Relaxed structures from a DFT study of the etch step (*Si)2(*SiF)SiF + H2O(g) + H2O(g) → (*Si)2(*SiF)Si(OH) + HF(g) + H2O(g) (H2O replacing F, with a second H2O as the proton's relay) on Si(100)-(2×1), with one F on each dimer atom

They can include metastable forms, forms that only their symmetry keeps from distorting, and reference structures, such as a clean host or a free molecule. Many lattices were held, and may come from another functional. Learned potentials proposed many of the starting structures, and made any amorphous part.

A slab (7 F, 17 H, 1 O and 56 Si atoms), relaxed in r2SCAN+rVV10 with the first 32 atoms held:
81
Lattice="10.8715 0 0 0 10.8715 0 0 0 25" pbc="T T F"
H 0.806 0.806 6.004
H 6.24 0.804 6
H 1.912 1.912 6.004
H 7.35 1.914 6
H 3.523 3.523 6.004
H 8.957 3.522 6
H 4.63 4.63 6.004
H 10.068 4.632 6
H 0.804 6.24 6
H 6.241 6.241 6.004
H 1.914 7.35 6
H 7.348 7.348 6.004
H 3.522 8.957 6
H 8.959 8.959 6.004
H 4.632 10.068 6
H 10.066 10.066 6.004
Si 0 0 6.927
Si 5.436 0 6.927
Si 2.718 2.718 6.927
Si 8.154 2.718 6.927
Si 0 5.436 6.927
Si 5.436 5.436 6.927
Si 2.718 8.154 6.927
Si 8.154 8.154 6.927
Si 4.077 1.359 8.286
Si 9.513 1.359 8.286
Si 1.359 4.077 8.286
Si 6.795 4.077 8.286
Si 4.077 6.795 8.286
Si 9.513 6.795 8.286
Si 1.359 9.513 8.286
Si 6.795 9.513 8.286
Si 8.134 0.019 9.642
Si 5.456 2.697 9.641
Si 10.852 2.737 9.642
Si 8.175 5.416 9.641
Si 2.698 5.455 9.641
Si 0.019 8.134 9.642
Si 5.416 8.174 9.642
Si 2.738 10.852 9.641
Si 1.36 1.358 10.928
Si 4.076 4.073 10.926
Si 6.796 6.794 10.927
Si 9.511 9.511 10.93
Si 6.796 1.358 11.068
Si 9.513 4.077 11.067
Si 1.36 6.796 11.067
Si 4.076 9.513 11.067
Si 5.437 5.433 12.247
Si 2.717 2.717 12.255
Si 8.152 8.152 12.258
Si 0.001 10.87 12.254
Si 5.435 0.001 12.46
Si 8.155 2.717 12.458
Si 0.003 5.434 12.458
Si 2.72 8.153 12.458
Si 9.572 1.304 13.723
Si 4.023 1.419 13.728
Si 1.421 4.022 13.725
Si 6.738 4.131 13.719
Si 4.13 6.727 13.714
Si 9.461 6.85 13.725
Si 6.849 9.459 13.729
Si 1.305 9.569 13.724
Si 2.214 0.506 14.926
Si 0.504 2.219 14.927
Si 4.922 3.239 14.921
Si 7.651 5.937 14.917
Si 5.935 7.641 14.91
Si 10.37 8.658 14.926
Si 8.659 10.371 14.925
Si 3.199 4.947 14.955
F 2.601 0.112 16.434
F 0.107 2.598 16.435
F 5.315 2.861 16.434
F 8.02 5.553 16.433
F 5.524 7.985 16.43
F 10.757 8.275 16.436
F 8.271 10.758 16.434
O 2.671 5.31 16.47
H 3.284 5.675 17.116
